Relaxed structures from a DFT study of these cases:
- bulk polar (Pca21) Hf0.5Zr0.5O2; ordered alloy, stress-free
- bulk rock-salt TiN; stress-free
- a shorted capacitor of polar (Pca21) Hf0.5Zr0.5O2 (001) between Ti-ended TiN(111) electrodes; 8 cation planes thick, ordered alloy, rock-salt TiN strained to fit the film, abrupt single-domain model

They can include metastable forms, forms that only their symmetry keeps from distorting, and reference structures, such as a clean host or a free molecule. Many lattices were held, and may come from another functional. Learned potentials proposed many of the starting structures, and made any amorphous part.

A periodic stack of film and electrode (24 Hf, 30 N, 95 O, 40 Ti and 24 Zr atoms), relaxed in r2SCAN+rVV10 with its third lattice vector free:
213
Lattice="5.2453 0 0 0.0046 15.1053 0 0.89 -7.6738 29.9071" pbc="T T T"
Zr 2.655 12.513 0.029
O 0.848 1.449 0.712
O 3.521 5.921 0.728
O 0.874 6.586 0.704
O 3.465 0.782 0.806
O 3.561 10.936 0.796
O 0.983 11.337 0.858
O 4.117 3.452 1.035
O 1.475 3.899 1.046
O 4.177 8.537 1.108
O 1.497 13.861 1.083
O 4.191 13.545 1.178
Hf 0.217 2.469 2.399
Zr 2.853 4.84 2.396
Hf 0.235 7.498 2.442
Zr 2.859 -0.209 2.481
Zr 2.831 9.866 2.45
Hf 0.256 12.519 2.467
O 4.598 0.83 3.243
O 1.95 1.47 3.182
O 4.603 5.836 3.201
O 1.953 6.48 3.208
O 4.618 10.88 3.244
O 2.002 11.56 3.242
O 3.891 3.467 3.644
O 1.258 8.893 3.623
O 1.25 3.822 3.653
O 3.897 8.493 3.685
O 3.924 13.529 3.724
O 1.266 13.906 3.697
Zr 2.525 2.455 4.949
Hf 5.153 4.803 4.945
Hf 5.147 -0.222 4.985
Zr 2.537 7.478 4.965
Hf 5.151 9.853 4.972
Zr 2.542 12.532 5.004
O 3.391 0.758 5.697
O 0.775 1.45 5.726
O 3.408 5.801 5.691
O 0.772 6.48 5.717
O 3.417 10.835 5.716
O 0.783 11.512 5.75
O 1.463 -1.208 6.247
O 4.115 3.44 6.206
O 1.471 3.827 6.207
O 4.117 8.478 6.235
O 1.478 8.857 6.211
O 4.114 -1.589 6.265
Zr 2.856 -0.218 7.513
Hf 0.233 2.468 7.492
Zr 2.854 4.81 7.488
Hf 0.245 7.507 7.487
Zr 2.862 9.859 7.505
Hf 0.248 12.542 7.521
O 1.988 1.485 8.212
O 4.612 5.84 8.235
O 1.986 6.514 8.228
O 2.003 11.559 8.232
O 4.605 0.793 8.255
O 4.622 10.859 8.257
O 3.917 3.457 8.739
O 1.277 3.839 8.743
O 3.923 -1.583 8.796
O 1.279 -1.194 8.787
O 3.928 8.492 8.774
O 1.283 8.871 8.769
Zr 2.538 2.432 10.029
Hf 5.163 4.818 9.996
Zr 2.542 7.504 10.029
Hf 5.156 9.84 10.032
Zr 2.525 -2.556 10.059
Hf 5.127 -0.232 10.053
O 0.742 1.471 10.723
O 3.415 0.78 10.821
O 3.426 5.826 10.752
O 0.802 6.475 10.813
O 3.419 10.839 10.776
O 0.785 11.515 10.763
O 4.11 3.472 11.236
O 4.084 -1.587 11.347
O 1.442 -1.205 11.317
O 1.467 3.833 11.273
O 4.136 8.476 11.323
O 1.491 8.86 11.319
Hf 5.463 2.493 12.505
Zr 2.863 4.821 12.527
Hf 5.484 -2.587 12.554
Hf 5.534 7.517 12.575
Zr 2.902 9.852 12.582
Zr 2.827 -0.265 12.681
O 1.917 1.492 13.133
O 4.659 10.806 13.338
O 2.006 11.538 13.311
O 4.626 5.861 13.352
O 1.994 6.483 13.379
O 4.5 0.932 13.513
O 3.959 3.481 13.717
O 1.191 -1.206 13.817
O 1.337 3.797 13.805
O 3.99 -1.721 13.859
O 4.01 8.445 13.876
O 1.383 8.878 13.879
Zr 2.614 2.245 14.935
Hf 5.211 4.758 15.026
Zr 2.453 -2.459 15.092
Hf 5.157 9.794 15.116
Hf 4.855 -0.256 15.156
Zr 2.561 7.511 15.158
O 1.014 1.146 15.948
O 3.839 -3.949 16.006
O 1.192 -3.926 16.056
O 3.931 3.624 16.122
O 1.274 6.069 16.06
O 3.91 6.143 16.097
O 1.008 -1.455 16.308
O 1.321 3.54 16.326
O 3.778 1.16 16.443
O 1.246 8.643 16.411
O 3.916 8.652 16.397
O 3.737 -1.484 16.562
Zr 2.264 -0.058 17.216
Hf 5.129 -2.899 17.404
Hf 5.156 2.519 17.413
Zr 2.604 4.864 17.405
Hf 5.243 7.233 17.364
Zr 2.593 9.957 17.524
O 0.796 -4.496 18.647
O 3.436 2.849 18.649
O 3.447 -3.252 18.665
O 0.88 1.168 18.669
O 0.761 -1.671 18.84
O 3.355 -0.168 18.932
Ti 4.259 4.383 19.917
Ti 4.281 -4.706 19.989
Ti 1.724 2.873 19.963
Ti 1.614 5.941 19.952
Ti 4.213 7.409 20.029
Ti 1.568 8.976 20.023
Ti 1.665 -3.181 20.059
Ti 4.236 -1.677 20.099
Ti 1.592 -0.169 20.123
Ti 4.228 1.347 20.057
N 5.159 2.866 21.093
N 2.513 4.394 21.093
N 5.121 5.904 21.06
N 2.459 7.436 21.073
N 5.09 8.918 21.137
N 2.511 -4.682 21.166
N 5.137 -3.174 21.161
N 2.49 -1.665 21.207
N 5.098 -0.163 21.197
N 2.503 1.357 21.161
Ti 0.768 1.364 22.336
Ti 3.381 2.887 22.3
Ti 0.739 4.392 22.259
Ti 3.369 5.894 22.261
Ti 0.751 7.406 22.299
Ti 3.355 8.919 22.317
Ti 0.723 -4.67 22.352
Ti 3.38 -3.173 22.37
Ti 0.764 -1.664 22.388
Ti 3.392 -0.148 22.366
N 1.641 2.875 23.537
N 4.261 4.391 23.51
N 1.618 5.902 23.523
N 4.233 7.415 23.541
N 4.244 -4.679 23.589
N 1.628 -3.174 23.6
N 4.251 -1.663 23.608
N 1.624 -0.143 23.605
N 4.255 1.364 23.568
N 1.614 8.924 23.561
Ti 2.506 4.407 24.736
Ti 5.089 5.911 24.748
Ti 5.125 -6.186 24.797
Ti 2.505 -4.679 24.826
Ti 2.517 1.356 24.815
Ti 5.121 2.867 24.783
Ti 2.494 7.406 24.781
Ti 5.116 -3.174 24.858
Ti 2.504 -1.648 24.856
Ti 5.126 -0.15 24.858
N 3.405 2.891 25.934
N 0.789 4.386 25.915
N 3.361 5.894 25.933
N 3.35 -6.189 26
N 0.775 -4.673 26.017
N 5.981 -1.644 26.048
N 3.371 -0.144 26.04
N 5.992 1.361 26.022
N 5.961 7.414 25.984
N 3.395 -3.18 26.074
Ti 1.689 2.876 27.043
Ti 4.286 4.392 26.999
Ti 1.631 5.908 27.034
Ti 1.558 -6.174 27.14
Ti 4.292 -4.732 27.125
Ti 1.646 -3.141 27.11
Ti 4.157 7.398 27.102
Ti 4.252 -1.661 27.179
Ti 1.637 -0.14 27.185
Ti 4.198 1.391 27.162
O 5.202 2.977 28.222
O 2.557 4.416 28.219
O 5.114 -6.341 28.384
O 5.004 5.906 28.43
O 2.34 7.34 28.37
O 2.394 1.448 28.521
Zr 3.471 -5.244 29.836
Hf 6.005 7.322 29.806
Hf 6.086 -2.727 29.873
Zr 3.452 -0.127 29.861
Hf 6.115 2.184 29.864
